Relaxed structures: V2SiN2S2

In strained V2SiN2S2, one N atom in 8 (3-fold site) was replaced by C, O or Se. All runs used one cell of 28 atoms, in which the atoms and the lattice normal to the strained plane relaxed.

V2SiN2S2 (P-6m2), under -2.4% of biaxial strain in the (0001) plane (on the ordered crystal's own axes), relaxed in PBE (VASP):
{"group": "P-6m2", "cell": {"a": 2.948, "c": 10.459}, "sites": [["N", "1a", 0, 0, 0], ["N", "1f", "2/3", "1/3", 0.5], ["S", "2g", 0, 0, 0.2682], ["Si", "1b", 0, 0, 0.5], ["V", "2h", "1/3", "2/3", 0.1237]]}

C substituting for N (3-fold site) in V2SiN2S2 (P-6m2), under -2.4% of biaxial strain in the (0001) plane (on the ordered crystal's own axes), 1 in 8, relaxed in PBE (VASP):
{"group": "P-6m2", "cell": {"a": 5.895, "c": 10.701}, "sites": [["C", "1b", 0, 0, 0.5], ["N", "1e", "2/3", "1/3", 0], ["N", "3j", 0.1665, 0.333, 0], ["N", "3k", 0.0013, 0.5006, 0.5], ["S", "2i", "2/3", "1/3", 0.2649], ["S", "6n", 0.1682, 0.3365, 0.2625], ["Si", "1f", "2/3", "1/3", 0.5], ["Si", "3k", 0.1667, 0.3335, 0.5], ["V", "2h", "1/3", "2/3", 0.1194], ["V", "6n", 0.3332, 0.1666, 0.1216]]}

O substituting for N (3-fold site) in V2SiN2S2 (P-6m2), under -2.4% of biaxial strain in the (0001) plane (on the ordered crystal's own axes), 1 in 8, spin-polarized, relaxed in PBE (VASP):
{"group": "P-6m2", "cell": {"a": 5.895, "c": 10.305}, "sites": [["N", "1e", "2/3", "1/3", 0], ["N", "3j", 0.1669, 0.3339, 0], ["N", "3k", 0.501, 0.002, 0.5], ["O", "1b", 0, 0, 0.5], ["S", "2i", "2/3", "1/3", 0.2701], ["S", "6n", 0.1652, 0.3303, 0.2718], ["Si", "1f", "2/3", "1/3", 0.5], ["Si", "3k", 0.1704, 0.3408, 0.5], ["V", "2h", "1/3", "2/3", 0.1268], ["V", "6n", 0.3333, 0.1667, 0.1255]]}

Se substituting for N (3-fold site) in V2SiN2S2 (P-6m2), under -2.4% of biaxial strain in the (0001) plane (on the ordered crystal's own axes), 1 in 8, relaxed in PBE (VASP):
{"group": "P-6m2", "cell": {"a": 5.895, "c": 10.837}, "sites": [["N", "1e", "2/3", "1/3", 0], ["N", "3j", 0.1662, 0.3324, 0], ["N", "3k", 0.5145, 0.029, 0.5], ["S", "2i", "2/3", "1/3", 0.2605], ["S", "6n", 0.1708, 0.3416, 0.2599], ["Se", "1b", 0, 0, 0.5], ["Si", "1f", "2/3", "1/3", 0.5], ["Si", "3k", 0.2083, 0.4165, 0.5], ["V", "2h", "1/3", "2/3", 0.1169], ["V", "6n", 0.3334, 0.1667, 0.1199]]}
